Relaxed surfaces of ZnSb2O4 (P42/mbc)

Miller indices refer to the conventional cell with roughly a = 8.6 Å, c = 5.9 Å. A slab's termination, or an adsorbate's site, needn't be the most stable one. Unless it was free, the lattice is the bulk crystal's, which may come from another functional.

A (210) slab (48 O, 24 Sb and 12 Zn atoms), relaxed in r2SCAN with the first 48 atoms held:
84
Lattice="5.9516 0 0 0 19.1284 0 0 0 29.347" pbc="T T F"
O 1.488 2.073 11.496
O 4.464 2.073 11.496
Sb 0 11.495 11.544
O 2.976 4.479 12.028
O 0 18.438 12.065
Sb 2.976 13.315 12.15
O 2.976 18.925 12.227
O 0 4.316 12.515
Sb 2.976 2.651 12.7
Zn 1.488 5.739 12.718
Zn 4.464 5.739 12.718
Sb 2.976 8.826 12.736
O 0 7.161 12.922
O 2.976 11.681 13.209
Sb 2.976 17.291 13.286
O 2.976 6.998 13.409
O 0 12.167 13.371
O 1.488 9.404 13.94
O 4.464 9.404 13.94
Sb 0 19.11 13.892
O 1.488 17.907 14.47
O 4.464 17.907 14.47
Sb 0 8.219 14.556
Zn 1.488 11.477 14.631
Zn 4.464 11.477 14.631
Sb 0 14.735 14.706
O 1.488 5.047 14.791
O 4.464 5.047 14.791
O 1.488 13.55 15.322
O 4.464 13.55 15.322
Sb 0 3.844 15.369
O 0 10.787 15.891
O 2.976 15.956 15.853
Sb 2.976 5.663 15.976
O 2.976 11.273 16.053
O 0 15.793 16.34
Sb 2.976 14.128 16.525
Zn 1.488 17.216 16.544
Zn 4.464 17.216 16.544
Sb 2.976 1.174 16.562
O 0 18.638 16.747
O 2.976 4.029 17.034
Sb 2.976 9.639 17.112
O 0 4.516 17.197
O 2.976 18.475 17.234
Sb 0 11.459 17.718
O 1.488 1.752 17.765
O 4.464 1.752 17.765
O 1.485 0.654 7.089
O 4.466 0.654 7.089
Sb 0 18.711 7.771
Sb 2.976 1.398 8.112
O 2.976 0.017 9.521
O 0 0.44 9.557
Zn 1.481 0.06 10.841
Zn 4.471 0.06 10.841
Sb 0 3.243 10.862
O 1.487 12.685 11.02
O 4.465 12.685 11.02
O 1.48 10.242 18.294
O 4.471 10.242 18.294
Sb 0 0.611 18.43
Zn 1.489 3.809 18.49
Zn 4.463 3.809 18.49
Sb 0 7.027 18.568
O 1.488 5.842 19.171
O 4.464 5.842 19.171
O 0 3.033 19.669
O 2.976 8.189 19.755
O 2.976 3.594 19.872
O 0 8.111 20.177
Zn 1.488 9.509 20.296
Zn 4.464 9.509 20.296
Sb 2.976 6.344 20.409
O 0 10.754 20.812
Sb 2.976 12.497 20.918
Sb 2.976 1.944 20.954
O 2.976 10.543 21.127
Sb 0 3.628 21.558
O 1.485 2.479 22.103
O 4.466 2.479 22.103
O 1.487 12.848 22.135
O 4.465 12.848 22.135
Sb 0 11.65 22.566
